Relaxed point defects in Sr2Pd6Tl (C2/m)

Each is one defect in a periodic cell, named by the atoms that it adds and removes. Nearby atoms may have rearranged, and its site needn't be the most stable one. Unless it was free, the lattice is the bulk crystal's, which may come from another functional.

One interstitial H atom (HPd6Sr2Tl), relaxed in r2SCAN with the lattice free:
10
Lattice="5.0237 -2.9166 0.0041 5.0237 2.9166 0.0041 8.4729 0 6.4276" pbc="T T T"
Tl 9.895 -0.003 0.149
Sr 3.225 -0.003 1.233
H 6.572 -0.003 1.644
Pd 5.758 -1.463 2.307
Pd 8.274 -0.003 2.329
Pd 5.758 1.456 2.307
Pd 12.48 -1.386 4.49
Pd 10.032 -0.003 4.497
Pd 12.48 1.379 4.49
Sr 15.037 -0.003 5.373
